Relaxed crystal structures

TiCuSi (I4/mmm), relaxed in r2SCAN:
{"group": "I4/mmm", "cell": {"a": 3.574, "c": 12.883}, "sites": [["Ti", "4e", 0, 0, 0.1729], ["Cu", "4c", 0, 0.5, 0], ["Si", "4e", 0, 0, 0.3717]]}
